Relaxed structures: Im-3m Li(110) on P63/mmc MnSb(10-10)

8 cells of Li(110) on 3 of MnSb(10-10), with [001] along [1-21-3]; the film is strained by +2.8% and +1.6% in the plane and −1.6% along its normal. The learned potential PET-MAD placed the film on the substrate, for up to three pairs of terminations. DFT then relaxed up to 6 Å on each side of the interface, with the rest of the substrate held and the rest of the film rigid, and the same atoms of each slab alone.

The interface (Li40Mn24Sb24), relaxed in r2SCAN+rVV10:
88
Lattice="4.1246 5.7632 0 -8.2493 5.7632 0 0 0 38.4" pbc="T T F"
Sb 0 1.441 7.367
Sb -4.125 7.204 7.367
Sb 0 7.204 7.367
Mn -2.062 2.882 8.557
Mn 2.062 2.882 8.557
Mn -6.187 5.763 8.557
Mn -2.062 5.763 8.557
Mn 2.062 5.763 8.557
Mn -2.062 8.645 8.557
Sb -4.125 4.322 9.748
Sb 0 4.322 9.748
Sb -4.125 10.086 9.748
Sb -2.062 1.441 10.939
Sb -6.187 7.204 10.939
Sb -2.062 7.204 10.939
Mn 0 0 12.129
Mn -4.125 2.882 12.129
Mn 0 2.882 12.129
Mn -4.125 5.763 12.129
Mn 0 5.763 12.129
Mn -4.125 8.645 12.129
Sb -6.187 4.322 13.32
Sb -2.062 4.322 13.32
Sb 2.062 4.322 13.32
Sb 0 1.441 14.511
Sb -4.125 7.204 14.511
Sb 0 7.204 14.511
Mn -2.064 2.891 15.699
Mn 2.057 2.888 15.7
Mn -6.186 5.756 15.7
Mn -2.057 5.758 15.7
Mn 2.065 5.754 15.698
Mn -2.063 8.652 15.7
Sb -4.123 4.327 16.869
Sb 0 4.323 16.878
Sb -4.125 10.08 16.869
Sb -2.062 1.441 18.029
Sb -6.186 7.204 18.037
Sb -2.061 7.204 18.04
Mn -4.125 2.889 19.234
Mn -4.118 5.761 19.241
Mn -4.129 8.646 19.241
Mn -4.122 11.518 19.232
Mn -0.002 2.887 19.252
Mn 0.002 5.76 19.254
Sb -2.064 10.081 20.74
Li -2.057 1.44 20.775
Sb -2.058 4.338 20.758
Sb 2.061 4.311 20.753
Li -6.204 7.212 20.825
Li -2.05 7.195 20.846
Li -4.076 2.927 22.045
Li -4.184 5.725 22.048
Li -4.097 8.681 22.047
Li -0.057 2.951 22.123
Li 0.072 5.697 22.12
Li -4.154 11.478 22.052
Li 2.225 4.255 23.772
Li -2.237 4.417 23.777
Li -2.044 10.06 23.785
Li -1.992 1.457 24.04
Li -7.014 7.148 24.185
Li -1.032 7.25 24.241
Li -4.024 7.207 24.401
Li -4.029 2.881 26.44
Li -0.935 2.881 26.44
Li -8.154 5.762 26.44
Li -5.06 5.762 26.44
Li -1.967 5.762 26.44
Li 1.127 5.762 26.44
Li -6.091 8.644 26.44
Li -2.998 8.644 26.44
Li -1.962 1.442 28.83
Li -6.087 4.323 28.83
Li -2.993 4.323 28.83
Li 0.101 4.323 28.83
Li -7.118 7.205 28.83
Li -4.024 7.205 28.83
Li -0.931 7.205 28.83
Li -5.055 10.086 28.83
Li -4.037 2.895 31.169
Li -0.943 2.895 31.169
Li -8.162 5.777 31.169
Li -5.068 5.777 31.169
Li -1.975 5.777 31.169
Li 1.119 5.777 31.169
Li -6.099 8.658 31.169
Li -3.006 8.658 31.169

The strained slab of Im-3m Li(110) alone (Li40), relaxed in r2SCAN+rVV10:
40
Lattice="4.1246 5.7632 0 -8.2493 5.7632 0 0 0 23.04" pbc="T T F"
Li -4.032 2.893 6.794
Li -0.939 2.893 6.794
Li -8.157 5.775 6.794
Li -5.063 5.775 6.794
Li -1.97 5.775 6.794
Li 1.124 5.775 6.794
Li -6.095 8.656 6.794
Li -3.001 8.656 6.794
Li -1.958 1.44 9.132
Li -6.083 4.322 9.132
Li -2.99 4.322 9.132
Li 0.104 4.322 9.132
Li -7.114 7.204 9.132
Li -4.021 7.204 9.132
Li -0.927 7.204 9.132
Li -5.052 10.085 9.132
Li -4.023 2.877 11.517
Li -0.93 2.877 11.517
Li -8.148 5.759 11.517
Li -5.054 5.759 11.517
Li -1.961 5.759 11.517
Li 1.133 5.759 11.517
Li -6.085 8.64 11.517
Li -2.992 8.64 11.517
Li -1.956 1.438 13.907
Li -6.081 4.32 13.907
Li -2.987 4.32 13.907
Li 0.106 4.32 13.907
Li -7.112 7.201 13.907
Li -4.018 7.201 13.907
Li -0.925 7.201 13.907
Li -5.049 10.083 13.907
Li -4.031 2.892 16.245
Li -0.938 2.892 16.245
Li -8.156 5.773 16.245
Li -5.062 5.773 16.245
Li -1.969 5.773 16.245
Li 1.125 5.773 16.245
Li -6.093 8.655 16.245
Li -3 8.655 16.245
